Relaxed point defects in La3Ag3Sb4 (I-43d)

Each is one defect in a periodic cell, named by the atoms that it adds and removes. Nearby atoms may have rearranged, and its site needn't be the most stable one. Unless it was free, the lattice is the bulk crystal's, which may come from another functional.

One Sb vacancy (Ag18La18Sb23, charge +3), relaxed in r2SCAN:
59
Lattice="0 -10.2347 0 0 0 10.2347 -15.352 -5.1173 5.1173" pbc="T T T"
Sb -0.77 -6.106 0.895
Sb -3.366 -1.732 1.68
La -6.444 -10.239 2.56
La -3.894 -5.114 2.57
Ag -1.363 -10.265 2.662
Sb -3.416 -8.496 3.39
Sb -6.878 -6.809 3.424
La -10.177 -7.72 3.815
Ag -5.109 -2.539 3.817
La -0.036 -7.651 4.033
Sb -9.403 -11.059 4.27
Sb -0.869 -4.284 4.278
Sb -11.273 -4.235 4.335
La -12.733 -11.325 5.081
Ag -7.633 -8.961 5.127
Ag -12.685 -6.483 5.065
Ag -2.611 -6.387 5.127
La -7.672 -3.82 5.117
La -2.613 -1.285 5.163
Sb -5.944 -11.082 5.97
Sb -4.289 -4.253 5.964
Ag -0.003 -2.521 6.325
Ag -10.243 -12.781 6.364
La -15.332 -7.787 6.435
La -5.117 -7.681 6.445
Sb -8.489 -6.845 6.84
Sb -11.999 -8.519 6.875
Sb -1.736 -8.529 6.863
La -1.308 -5.069 7.632
Ag -14.09 -10.305 7.733
Ag -3.836 -10.268 7.722
La -8.937 -10.247 7.662
La -11.322 -5.166 7.687
Ag -6.393 -5.1 7.674
Sb -11.985 -11.994 8.458
Sb -8.512 -3.384 8.486
Sb -1.629 -1.678 8.577
Ag -0.009 -7.557 8.89
Ag -10.189 -7.717 8.965
La -5.093 -2.583 8.992
Sb -14.48 -5.887 9.217
Sb -5.967 -9.396 9.401
Sb -4.295 -5.959 9.412
Ag -12.726 -14.094 10.156
Ag -7.644 -11.529 10.214
La -12.773 -8.97 10.218
La -2.676 -8.912 10.236
La -7.684 -6.352 10.248
Ag -2.503 -3.901 10.25
Sb -9.377 -9.411 11.059
Sb -11.073 -5.974 11.066
La -10.214 -12.778 11.462
Ag -5.168 -7.665 11.544
Sb -13.575 -11.99 11.945
Sb -6.88 -3.399 11.977
Ag -11.498 -10.214 12.735
La -14.03 -5.104 12.666
Ag -9.036 -5.098 12.833
Sb -13.674 -8.499 13.587

One Sb vacancy (Ag18La18Sb23, charge -3), relaxed in r2SCAN:
59
Lattice="0 -10.2347 0 0 0 10.2347 -15.352 -5.1173 5.1173" pbc="T T T"
Sb -0.821 -6.036 0.843
Sb -3.414 -1.708 1.748
Ag -1.231 -10.111 2.476
La -3.872 -5.114 2.535
La -6.369 -10.228 2.558
Sb -6.828 -6.843 3.39
Sb -3.437 -8.492 3.461
La -10.231 -7.669 3.826
Ag -5.113 -2.549 3.858
La -0.069 -7.72 3.959
Sb -9.398 -11.089 4.258
Sb -11.181 -4.314 4.283
Sb -0.865 -4.261 4.284
La -12.839 -11.453 5.013
Ag -7.671 -8.961 5.134
Ag -2.599 -6.336 5.126
La -7.7 -3.844 5.092
La -2.507 -1.228 5.077
Ag -12.832 -6.405 5.169
Sb -5.952 -11.072 5.98
Sb -4.306 -4.252 5.979
Ag -10.274 -12.829 6.346
La -5.108 -7.687 6.419
La -15.344 -7.573 6.477
Sb -11.948 -8.563 6.837
Sb -1.729 -8.473 6.824
Sb -8.52 -6.837 6.836
La -11.518 -5.198 7.643
Ag -14.126 -10.269 7.666
La -9.017 -10.277 7.651
Ag -3.795 -10.242 7.69
Ag -6.417 -5.093 7.675
La -1.245 -5.115 7.701
Sb -12.044 -12.042 8.437
Sb -8.55 -3.405 8.517
Sb -1.687 -1.691 8.549
Ag -10.208 -7.696 8.96
La -5.08 -2.551 8.985
Sb -14.533 -5.942 9.327
Sb -5.968 -9.402 9.378
Sb -4.278 -5.943 9.386
Ag -12.78 -14.123 10.231
Ag -7.668 -11.528 10.22
La -12.819 -8.971 10.204
La -2.43 -8.899 10.235
La -7.661 -6.401 10.245
Ag -2.493 -3.83 10.264
Sb -9.37 -9.409 11.046
Sb -11.062 -5.988 11.092
La -10.249 -12.833 11.513
Ag -15.333 -7.653 11.537
Ag -5.07 -7.709 11.483
Sb -13.606 -11.902 11.901
Sb -6.834 -3.403 11.945
Ag -11.476 -10.199 12.743
Ag -8.966 -5.109 12.812
La -14.05 -5.093 12.883
Sb -13.618 -8.525 13.637
Ag -15.265 -12.849 14.084

One Sb vacancy (Ag18La18Sb23, charge +1), relaxed in r2SCAN:
59
Lattice="0 -10.2347 0 0 0 10.2347 -15.352 -5.1173 5.1173" pbc="T T T"
Sb -0.793 -6.065 0.863
Sb -3.381 -1.696 1.691
La -6.433 -10.241 2.555
Ag -1.269 -10.214 2.567
La -3.873 -5.111 2.559
Sb -3.393 -8.501 3.403
Sb -6.861 -6.834 3.402
La -10.213 -7.673 3.844
Ag -5.097 -2.54 3.826
La -0.034 -7.662 3.98
Sb -9.413 -11.053 4.275
Sb -11.179 -4.259 4.287
Sb -0.866 -4.285 4.275
La -12.776 -11.391 5.076
Ag -7.65 -8.955 5.125
Ag -12.775 -6.373 5.105
Ag -2.588 -6.375 5.136
La -7.672 -3.824 5.101
La -2.568 -1.258 5.118
Sb -5.947 -11.071 5.96
Sb -4.289 -4.26 5.964
Ag -10.245 -12.799 6.357
La -15.335 -7.712 6.41
La -5.113 -7.678 6.43
Ag -0.014 -2.563 6.356
Sb -11.993 -8.495 6.839
Sb -8.501 -6.84 6.837
Sb -1.722 -8.512 6.874
Ag -14.095 -10.277 7.708
La -8.953 -10.256 7.663
Ag -3.829 -10.26 7.695
La -11.405 -5.154 7.675
Ag -6.402 -5.104 7.673
La -1.259 -5.121 7.699
Sb -11.997 -11.997 8.45
Sb -8.529 -3.398 8.492
Sb -1.682 -1.713 8.535
Ag -10.211 -7.704 8.952
La -5.087 -2.579 8.968
Sb -14.493 -5.912 9.297
Sb -5.963 -9.407 9.395
Sb -4.292 -5.964 9.409
Ag -12.75 -14.082 10.195
Ag -7.661 -11.541 10.214
La -12.8 -8.952 10.216
La -2.606 -8.909 10.226
La -7.677 -6.39 10.243
Ag -2.519 -3.871 10.258
Sb -9.387 -9.409 11.054
Sb -11.074 -5.972 11.07
La -10.234 -12.792 11.517
Ag -5.138 -7.686 11.533
Sb -13.604 -11.976 11.972
Sb -6.852 -3.402 11.965
Ag -11.508 -10.201 12.745
La -14.067 -5.127 12.723
Ag -8.991 -5.109 12.817
Sb -13.658 -8.489 13.625
Ag -15.308 -12.827 14.115

One Sb vacancy (Ag18La18Sb23, charge -1), relaxed in r2SCAN:
59
Lattice="0 -10.2347 0 0 0 10.2347 -15.352 -5.1173 5.1173" pbc="T T T"
Sb -0.786 -6.086 0.851
Sb -3.404 -1.714 1.735
Ag -1.244 -10.184 2.515
La -6.4 -10.237 2.562
La -3.884 -5.109 2.563
Sb -3.431 -8.505 3.43
Sb -6.845 -6.832 3.39
La -10.23 -7.676 3.822
La -0.061 -7.704 3.928
Ag -5.103 -2.536 3.853
Sb -9.403 -11.078 4.258
Sb -11.203 -4.271 4.29
Sb -0.869 -4.276 4.282
La -12.789 -11.409 5.063
Ag -7.659 -8.952 5.125
Ag -12.813 -6.384 5.113
Ag -2.581 -6.368 5.13
La -7.672 -3.843 5.097
La -2.528 -1.255 5.109
Sb -5.95 -11.066 5.986
Sb -4.296 -4.254 5.972
Ag -10.24 -12.809 6.352
La -5.103 -7.683 6.43
Ag -0.009 -2.559 6.412
La -15.345 -7.641 6.457
Sb -11.97 -8.51 6.826
Sb -8.507 -6.833 6.837
Sb -1.722 -8.502 6.857
La -11.444 -5.175 7.64
Ag -14.109 -10.266 7.703
La -8.967 -10.257 7.659
Ag -3.801 -10.241 7.708
Ag -6.402 -5.098 7.678
La -1.279 -5.116 7.704
Sb -12.019 -12.017 8.432
Sb -8.536 -3.401 8.499
Sb -1.684 -1.698 8.568
Ag -10.208 -7.702 8.954
La -5.081 -2.556 8.969
Sb -14.528 -5.945 9.317
Sb -5.964 -9.403 9.39
Sb -4.282 -5.959 9.401
Ag -12.775 -14.101 10.18
Ag -7.664 -11.536 10.218
La -12.819 -8.912 10.217
La -7.661 -6.391 10.249
La -2.488 -8.939 10.271
Ag -2.51 -3.858 10.281
Sb -9.38 -9.409 11.051
Sb -11.069 -5.968 11.069
La -10.253 -12.804 11.506
Ag -5.101 -7.702 11.506
Sb -13.613 -11.949 11.933
Sb -6.85 -3.405 11.964
Ag -11.509 -10.203 12.737
La -14.056 -5.106 12.74
Ag -8.992 -5.108 12.816
Sb -13.65 -8.509 13.635
Ag -15.286 -12.809 14.069

One Sb vacancy (Ag18La18Sb23, charge +2, atomic moments summing to 0.4 μB), relaxed in r2SCAN:
59
Lattice="0 -10.2347 0 0 0 10.2347 -15.352 -5.1173 5.1173" pbc="T T T"
Sb -0.782 -6.079 0.874
Sb -3.374 -1.718 1.686
La -6.441 -10.239 2.557
Ag -1.328 -10.248 2.632
La -3.882 -5.113 2.564
Sb -3.404 -8.496 3.397
Sb -6.87 -6.823 3.41
La -10.195 -7.699 3.827
Ag -5.106 -2.539 3.822
La -0.036 -7.655 4.006
Sb -9.408 -11.056 4.271
Sb -0.867 -4.284 4.277
Sb -11.216 -4.247 4.31
La -12.754 -11.357 5.074
Ag -7.641 -8.956 5.126
Ag -12.722 -6.433 5.078
Ag -2.599 -6.38 5.134
La -7.674 -3.824 5.11
La -2.597 -1.278 5.151
Sb -5.946 -11.075 5.966
Sb -4.29 -4.258 5.964
Ag -0.007 -2.538 6.339
Ag -10.245 -12.788 6.361
La -15.335 -7.743 6.418
La -5.114 -7.679 6.435
Sb -8.494 -6.844 6.84
Sb -11.997 -8.506 6.855
Sb -1.73 -8.521 6.867
Ag -14.094 -10.289 7.715
La -8.941 -10.252 7.662
Ag -3.833 -10.26 7.716
La -11.36 -5.161 7.682
Ag -6.397 -5.103 7.674
La -1.278 -5.095 7.668
Sb -11.993 -11.996 8.453
Sb -8.519 -3.391 8.488
Sb -1.659 -1.696 8.559
Ag -10.201 -7.711 8.958
La -5.089 -2.582 8.98
Sb -14.487 -5.898 9.261
Sb -5.965 -9.399 9.399
Sb -4.293 -5.963 9.412
Ag -12.74 -14.089 10.177
Ag -7.651 -11.533 10.213
La -12.787 -8.962 10.214
La -2.628 -8.912 10.235
La -7.683 -6.368 10.245
Ag -2.511 -3.887 10.255
Sb -9.382 -9.409 11.055
Sb -11.076 -5.974 11.07
La -10.224 -12.785 11.481
Ag -5.151 -7.677 11.538
Sb -13.592 -11.981 11.955
Sb -6.867 -3.401 11.97
Ag -11.503 -10.209 12.736
La -14.052 -5.111 12.704
Ag -9.015 -5.102 12.827
Sb -13.666 -8.495 13.601
Ag -15.338 -12.752 14.057

One Sb vacancy (Ag18La18Sb23, charge -2, atomic moments summing to 0.5 μB), relaxed in r2SCAN:
59
Lattice="0 -10.2347 0 0 0 10.2347 -15.352 -5.1173 5.1173" pbc="T T T"
Sb -0.797 -6.062 0.85
Sb -3.408 -1.714 1.747
Ag -1.238 -10.144 2.495
La -6.387 -10.234 2.561
La -3.879 -5.112 2.554
Sb -3.44 -8.499 3.446
Sb -6.837 -6.838 3.391
La -10.225 -7.677 3.817
La -0.07 -7.711 3.932
Ag -5.111 -2.543 3.859
Sb -9.4 -11.084 4.261
Sb -11.19 -4.297 4.288
Sb -0.866 -4.27 4.283
La -12.812 -11.43 5.038
Ag -7.663 -8.957 5.13
Ag -12.816 -6.4 5.135
Ag -2.589 -6.353 5.131
La -7.689 -3.848 5.095
La -2.519 -1.246 5.096
Sb -5.953 -11.071 5.986
Sb -4.301 -4.253 5.976
Ag -10.258 -12.82 6.348
La -5.105 -7.685 6.424
La -15.342 -7.593 6.468
Sb -11.954 -8.536 6.828
Sb -1.724 -8.487 6.841
Sb -8.515 -6.834 6.835
La -11.489 -5.188 7.639
Ag -14.115 -10.264 7.685
La -8.994 -10.266 7.654
Ag -3.797 -10.242 7.701
Ag -6.41 -5.095 7.677
La -1.262 -5.116 7.705
Sb -12.03 -12.029 8.432
Sb -8.546 -3.405 8.507
Sb -1.686 -1.697 8.559
Ag -10.208 -7.698 8.955
La -5.08 -2.554 8.982
Sb -14.533 -5.939 9.331
Sb -5.969 -9.402 9.383
Sb -4.282 -5.951 9.396
Ag -12.779 -14.109 10.201
Ag -7.668 -11.533 10.219
La -12.817 -8.939 10.209
La -7.662 -6.396 10.249
La -2.459 -8.919 10.258
Ag -2.498 -3.847 10.276
Sb -9.373 -9.408 11.046
Sb -11.068 -5.976 11.077
La -10.252 -12.817 11.509
Ag -15.347 -7.668 11.534
Ag -5.089 -7.705 11.497
Sb -13.608 -11.923 11.914
Sb -6.844 -3.404 11.958
Ag -11.49 -10.202 12.736
La -14.051 -5.101 12.808
Ag -8.981 -5.109 12.813
Sb -13.63 -8.518 13.632
Ag -15.273 -12.826 14.075

One La vacancy (Ag18La17Sb24, charge -3), loosely relaxed in r2SCAN:
59
Lattice="0 -10.2347 0 0 0 10.2347 -15.352 -5.1173 5.1173" pbc="T T T"
Sb -0.839 -5.959 0.83
Sb -3.397 -1.715 1.719
La -3.865 -5.118 2.549
La -6.456 -10.238 2.556
Ag -1.292 -10.226 2.551
Sb -3.421 -8.516 3.381
Sb -6.835 -6.857 3.392
Ag -5.115 -2.55 3.839
La -10.268 -7.648 3.885
Sb -11.057 -4.248 4.247
Sb -9.431 -11.092 4.327
Sb -0.862 -4.287 4.282
La -12.745 -11.534 5.144
Ag -7.677 -8.984 5.138
Ag -2.532 -6.416 5.092
La -7.73 -3.803 5.143
La -2.541 -1.293 5.128
Ag -12.688 -6.225 5.34
Sb -14.564 -14.465 5.939
Sb -4.277 -4.286 5.946
Sb -5.953 -11.081 5.96
La -5.119 -7.685 6.373
La -15.281 -7.647 6.386
Ag -10.344 -13.052 6.556
Sb -11.998 -8.535 6.817
Sb -1.73 -8.517 6.829
Sb -8.466 -6.835 6.788
Ag -14.1 -10.249 7.689
La -9.113 -10.238 7.671
Ag -3.844 -10.243 7.691
Ag -6.391 -5.105 7.667
La -1.265 -5.124 7.673
Sb -11.984 -11.941 8.534
Sb -1.716 -1.721 8.514
Sb -8.485 -3.392 8.551
Ag -10.344 -7.415 8.776
La -15.281 -12.839 8.976
La -5.114 -2.562 8.987
Sb -5.976 -9.398 9.389
Sb -14.573 -6.007 9.399
Sb -4.284 -5.952 9.397
Ag -12.668 -14.267 9.982
Ag -7.681 -11.501 10.206
La -12.75 -8.918 10.19
La -2.54 -8.926 10.219
La -7.734 -6.422 10.197
Ag -2.518 -3.829 10.249
Sb -9.415 -9.374 11.008
Sb -11.033 -5.99 11.109
La -10.271 -12.822 11.48
Ag -15.326 -7.691 11.524
Ag -5.128 -7.687 11.492
Sb -13.604 -11.995 11.924
Sb -6.846 -3.388 11.958
Ag -11.518 -10.212 12.78
La -13.957 -5.116 12.782
Ag -8.933 -5.124 12.807
Sb -13.627 -8.466 13.651
Ag -15.315 -12.789 14.042

One La vacancy (Ag18La17Sb24, charge -2, atomic moments summing to 0.5 μB), loosely relaxed in r2SCAN:
59
Lattice="0 -10.2347 0 0 0 10.2347 -15.352 -5.1173 5.1173" pbc="T T T"
Sb -0.825 -5.939 0.813
Sb -3.399 -1.722 1.722
Ag -1.295 -10.23 2.55
La -6.452 -10.244 2.558
La -3.869 -5.12 2.551
Sb -3.407 -8.503 3.372
Sb -6.84 -6.873 3.394
Ag -5.115 -2.553 3.841
La -10.269 -7.658 3.895
Sb -11.038 -4.252 4.235
Sb -9.431 -11.105 4.328
Sb -0.866 -4.277 4.289
La -12.752 -11.526 5.144
Ag -7.675 -8.985 5.143
Ag -2.534 -6.412 5.097
La -7.727 -3.811 5.142
La -2.541 -1.287 5.129
Ag -12.681 -6.213 5.355
Sb -14.576 -14.464 5.939
Sb -5.952 -11.078 5.949
Sb -4.286 -4.293 5.939
La -5.112 -7.689 6.383
La -15.287 -7.639 6.391
Ag -10.346 -13.049 6.552
Sb -11.997 -8.541 6.834
Sb -1.724 -8.518 6.83
Sb -8.475 -6.841 6.788
Ag -14.114 -10.247 7.692
La -9.103 -10.233 7.673
Ag -3.845 -10.241 7.688
Ag -6.396 -5.109 7.668
La -1.268 -5.123 7.67
Sb -12.007 -11.955 8.503
Sb -8.482 -3.389 8.542
Sb -1.727 -1.729 8.509
Ag -10.345 -7.412 8.784
La -15.292 -12.844 8.987
La -5.113 -2.563 8.982
Sb -5.976 -9.402 9.391
Sb -14.562 -6.008 9.397
Sb -4.288 -5.953 9.398
Ag -12.674 -14.259 9.994
Ag -7.679 -11.502 10.212
La -12.766 -8.923 10.193
La -2.547 -8.933 10.211
La -7.726 -6.429 10.195
Ag -2.524 -3.829 10.25
Sb -9.424 -9.386 11.002
Sb -11.034 -5.969 11.104
La -10.258 -12.818 11.492
Ag -15.326 -7.68 11.532
Ag -5.128 -7.691 11.493
Sb -13.598 -11.99 11.92
Sb -6.839 -3.39 11.953
Ag -11.515 -10.215 12.776
La -13.95 -5.107 12.798
Ag -8.92 -5.133 12.801
Sb -13.608 -8.449 13.645
Ag -15.314 -12.784 14.039

One interstitial Sb atom (Ag18La18Sb25, charge +1), relaxed in r2SCAN:
61
Lattice="0 -10.2347 0 0 0 10.2347 -15.352 -5.1173 5.1173" pbc="T T T"
Sb -0.909 -5.938 0.903
La -0.028 -2.562 1.3
Sb -3.443 -1.684 1.696
Ag -1.352 -10.263 2.557
La -6.442 -10.222 2.567
La -3.918 -5.122 2.583
Sb -3.464 -8.525 3.402
Sb -6.854 -6.864 3.391
La -10.239 -7.913 3.625
La -0.062 -7.729 3.802
Ag -5.04 -2.493 3.817
Sb -9.445 -11.1 4.306
Sb -0.957 -4.294 4.308
Ag -7.723 -8.957 5.147
Ag -12.796 -6.378 5.12
Ag -2.57 -6.422 5.107
La -7.508 -3.612 5.141
La -12.904 -11.225 5.226
Sb -10.221 -5.218 5.245
La -2.601 -1.249 5.16
Sb -14.589 -14.539 5.995
Sb -5.978 -11.017 5.964
Sb -4.303 -4.282 5.975
Ag -10.341 -12.862 6.398
La -5.12 -7.676 6.362
Ag -0.107 -2.714 6.435
Sb -1.825 -8.508 6.88
Sb -8.478 -6.894 6.921
Sb -12.071 -8.49 6.957
La -9.095 -10.285 7.664
Ag -3.91 -10.22 7.732
Ag -6.434 -5.124 7.674
La -1.45 -5.151 7.752
Ag -14.158 -10.218 7.864
La -11.84 -5.145 7.96
Sb -12.05 -12.01 8.519
Sb -8.498 -3.344 8.493
Sb -1.849 -1.77 8.554
Ag -10.23 -7.626 8.962
Ag -0.025 -7.638 9.022
La -5.144 -2.566 8.978
Sb -6.031 -9.325 9.373
Sb -4.343 -5.936 9.424
Sb -14.673 -5.986 9.475
Ag -7.603 -11.468 10.198
La -12.809 -8.858 10.274
La -2.593 -8.945 10.264
La -7.7 -6.289 10.306
Ag -2.61 -3.842 10.323
Ag -12.925 -14.089 10.469
Sb -9.44 -9.416 10.999
Sb -11.085 -5.961 11.135
La -10.182 -12.761 11.274
Ag -5.149 -7.69 11.506
Sb -13.807 -11.865 11.923
Sb -6.898 -3.365 11.994
Ag -11.582 -10.372 12.727
La -14.461 -5.217 12.822
Ag -8.998 -5.113 12.892
Sb -13.663 -8.476 13.647
Sb -12.023 -13.644 13.671

One interstitial Sb atom (Ag18La18Sb25, charge +3), loosely relaxed in r2SCAN:
61
Lattice="0 -10.2347 0 0 0 10.2347 -15.352 -5.1173 5.1173" pbc="T T T"
Sb -3.336 -1.709 1.71
Sb -1.415 -7.202 1.845
La -6.564 -10.258 2.493
La -4.096 -5.044 2.466
Ag -1.262 -9.993 2.588
Sb -3.616 -8.613 3.367
Sb -6.851 -6.87 3.402
Ag -5.146 -2.466 3.765
La -10.182 -7.732 3.927
Sb -0.846 -4.328 4.22
Sb -9.384 -11.111 4.305
Sb -11.091 -4.365 4.356
Ag -2.67 -6.446 4.871
Ag -7.634 -8.982 5.142
Ag -12.773 -6.484 5.119
La -7.65 -3.872 5.108
La -2.529 -1.353 5.068
La -12.577 -11.696 5.16
Sb -4.378 -4.292 5.827
Sb -14.454 -14.452 5.887
Sb -5.999 -11.116 5.91
La -5.159 -7.664 6.438
Ag -10.125 -12.896 6.452
La -15.319 -7.477 6.641
Sb -11.959 -8.548 6.892
Sb -1.815 -8.472 6.864
Sb -8.522 -6.865 6.86
La -1.616 -5.099 7.406
Ag -3.905 -10.312 7.501
Ag -14.097 -10.323 7.641
La -8.99 -10.258 7.674
La -11.484 -5.177 7.716
Ag -6.398 -5.121 7.692
Sb -1.78 -1.754 8.393
Sb -11.941 -12.033 8.539
Sb -8.52 -3.468 8.552
Ag -0.034 -7.624 8.908
La -5.135 -2.566 8.926
Ag -10.228 -7.711 8.984
Sb -6.032 -9.444 9.316
Sb -4.289 -5.96 9.408
La -15.139 -12.818 9.531
Sb -14.536 -5.913 9.456
La -2.729 -9.208 10.049
Ag -7.697 -11.559 10.174
La -12.769 -9.102 10.198
La -7.703 -6.419 10.224
Sb -0.08 -5.104 10.184
Ag -2.55 -3.807 10.207
Ag -12.592 -14.193 10.348
Sb -9.42 -9.45 11.074
Sb -11.076 -6.107 11.169
Ag -5.177 -7.747 11.436
Ag -15.32 -7.758 11.48
La -10.179 -12.819 11.565
Sb -6.89 -3.403 11.942
Sb -13.466 -12.041 12.087
Ag -11.494 -10.221 12.839
Ag -8.984 -5.186 12.821
La -14.166 -5.144 12.818
Sb -13.64 -8.515 13.605

One interstitial Sb atom (Ag18La18Sb25, charge -1), relaxed in r2SCAN:
61
Lattice="0 -10.2347 0 0 0 10.2347 -15.352 -5.1173 5.1173" pbc="T T T"
Sb -1.392 -6.584 1.422
Sb -3.354 -1.816 1.745
La -6.441 -10.291 2.552
Ag -1.295 -10.128 2.644
La -4.039 -5.167 2.568
Sb -6.835 -6.92 3.395
Sb -3.549 -8.666 3.47
Ag -5.122 -2.529 3.833
La -10.163 -7.737 3.867
Sb -9.354 -11.145 4.278
Sb -11.01 -4.405 4.295
Sb -0.839 -4.335 4.305
Ag -2.658 -6.484 4.978
La -12.563 -11.774 5.116
La -7.633 -3.917 5.106
La -2.54 -1.34 5.123
Ag -7.632 -9.025 5.153
Ag -12.782 -6.479 5.157
Sb -4.36 -4.306 5.924
Sb -14.476 -14.577 5.974
Sb -5.984 -11.157 5.981
Ag -10.097 -12.932 6.433
La -5.123 -7.748 6.449
Ag -0.001 -2.658 6.424
La -15.309 -7.549 6.738
Sb -8.492 -6.886 6.833
Sb -11.928 -8.564 6.879
Sb -1.766 -8.548 6.868
La -1.543 -5.202 7.487
Ag -14.138 -10.42 7.617
Ag -3.864 -10.325 7.619
La -8.955 -10.305 7.674
La -11.484 -5.199 7.699
Ag -6.388 -5.168 7.69
Sb -11.928 -12.051 8.514
Sb -8.472 -3.478 8.545
Sb -1.757 -1.778 8.474
Ag -10.164 -7.74 8.949
Ag -0.043 -7.65 9.044
La -5.042 -2.646 8.984
La -15.308 -12.892 9.176
Sb -5.966 -9.472 9.367
Sb -4.281 -6.012 9.403
Sb -14.495 -5.962 9.511
Ag -7.625 -11.58 10.202
La -2.573 -9.21 10.217
La -12.747 -9.081 10.152
La -7.626 -6.468 10.226
Ag -12.688 -14.157 10.285
Ag -2.458 -3.968 10.319
Sb -9.358 -9.471 11.043
Sb -10.977 -6.02 11.044
La -10.167 -12.879 11.491
Ag -5.07 -7.795 11.483
Sb -13.549 -12.04 11.973
Sb -6.845 -3.434 11.95
Ag -11.449 -10.329 12.765
Ag -8.917 -5.203 12.794
La -14.129 -5.103 12.837
Sb -13.288 -8.292 13.311
Sb -15.024 -9.929 15.028

One interstitial Sb atom (Ag18La18Sb25, charge +2, atomic moments summing to 0.5 μB), relaxed in r2SCAN:
61
Lattice="0 -10.2347 0 0 0 10.2347 -15.352 -5.1173 5.1173" pbc="T T T"
Sb -3.341 -1.748 1.713
Sb -1.542 -7.014 1.791
La -6.55 -10.259 2.498
La -4.101 -5.06 2.496
Ag -1.262 -9.981 2.585
Sb -3.589 -8.617 3.405
Sb -6.867 -6.879 3.392
Ag -5.149 -2.463 3.778
La -10.189 -7.725 3.923
Sb -0.837 -4.319 4.239
Sb -9.39 -11.116 4.298
Sb -11.066 -4.373 4.328
Ag -2.67 -6.437 4.901
La -12.579 -11.737 5.134
Ag -7.635 -8.983 5.142
Ag -12.783 -6.466 5.125
La -7.656 -3.881 5.104
La -2.526 -1.343 5.067
Sb -14.469 -14.499 5.917
Sb -5.997 -11.109 5.921
Sb -4.387 -4.272 5.862
Ag -10.126 -12.906 6.447
La -5.152 -7.666 6.443
La -15.317 -7.455 6.655
Sb -11.949 -8.549 6.89
Sb -1.797 -8.477 6.871
Sb -8.524 -6.87 6.86
La -1.6 -5.109 7.414
Ag -3.896 -10.302 7.517
Ag -14.104 -10.315 7.618
La -8.988 -10.264 7.668
La -11.499 -5.181 7.707
Ag -6.41 -5.123 7.696
Sb -1.783 -1.755 8.396
Sb -11.953 -12.034 8.526
Sb -8.528 -3.471 8.556
La -5.121 -2.581 8.934
Ag -10.222 -7.713 8.986
Ag -0.042 -7.634 8.953
Sb -6.016 -9.452 9.329
La -15.185 -12.836 9.419
Sb -4.294 -5.97 9.399
Sb -14.529 -5.934 9.479
La -2.682 -9.231 10.099
Sb -0.015 -5.057 10.143
Ag -7.693 -11.564 10.174
La -12.775 -9.108 10.188
La -7.686 -6.437 10.228
Ag -2.537 -3.83 10.213
Ag -12.619 -14.186 10.332
Sb -9.417 -9.462 11.072
Sb -11.076 -6.097 11.157
Ag -5.153 -7.755 11.45
Ag -15.315 -7.755 11.501
La -10.188 -12.829 11.558
Sb -6.897 -3.403 11.947
Sb -13.501 -12.043 12.053
Ag -11.501 -10.234 12.825
Ag -8.976 -5.188 12.805
La -14.16 -5.124 12.833
Sb -13.597 -8.49 13.585

One interstitial Sb atom (Ag18La18Sb25, charge +4, atomic moments summing to 0.5 μB), loosely relaxed in r2SCAN:
61
Lattice="0 -10.2347 0 0 0 10.2347 -15.352 -5.1173 5.1173" pbc="T T T"
Sb -3.326 -1.721 1.711
Sb -1.418 -7.156 1.817
La -6.568 -10.258 2.508
La -4.101 -5.041 2.459
Ag -1.272 -9.982 2.595
Sb -3.598 -8.594 3.367
Sb -6.86 -6.878 3.393
Ag -5.145 -2.469 3.765
La -10.188 -7.732 3.932
Sb -0.834 -4.329 4.22
Sb -9.383 -11.11 4.304
Sb -11.089 -4.365 4.356
Ag -2.655 -6.441 4.861
Ag -7.64 -8.982 5.146
Ag -12.78 -6.471 5.126
La -7.654 -3.877 5.1
La -2.536 -1.349 5.061
La -12.566 -11.712 5.152
Sb -4.373 -4.294 5.825
Sb -14.484 -14.447 5.909
Sb -6.009 -11.128 5.913
Ag -10.12 -12.901 6.448
La -5.16 -7.658 6.426
La -15.316 -7.469 6.648
Sb -11.956 -8.546 6.891
Sb -1.816 -8.494 6.866
Sb -8.518 -6.874 6.868
La -1.615 -5.095 7.398
Ag -3.915 -10.316 7.502
Ag -14.1 -10.341 7.625
La -8.992 -10.27 7.678
La -11.461 -5.183 7.726
Ag -6.396 -5.126 7.689
Sb -1.778 -1.742 8.399
Sb -11.945 -12.033 8.532
Sb -8.518 -3.474 8.551
Ag -0.054 -7.612 8.937
La -5.133 -2.581 8.94
Ag -10.227 -7.718 8.994
Sb -6.022 -9.462 9.323
Sb -4.285 -5.963 9.402
La -15.141 -12.835 9.519
Sb -14.537 -5.91 9.453
La -2.739 -9.208 10.056
Ag -7.691 -11.56 10.175
La -12.774 -9.117 10.192
La -7.7 -6.411 10.227
Sb -0.056 -5.083 10.175
Ag -2.533 -3.815 10.207
Ag -12.588 -14.189 10.352
Sb -9.422 -9.457 11.075
Sb -11.086 -6.112 11.169
Ag -5.176 -7.743 11.435
Ag -15.327 -7.749 11.487
La -10.176 -12.814 11.566
Sb -6.892 -3.402 11.943
Sb -13.485 -12.037 12.088
Ag -11.499 -10.223 12.836
Ag -8.991 -5.187 12.818
La -14.166 -5.127 12.816
Sb -13.625 -8.496 13.595
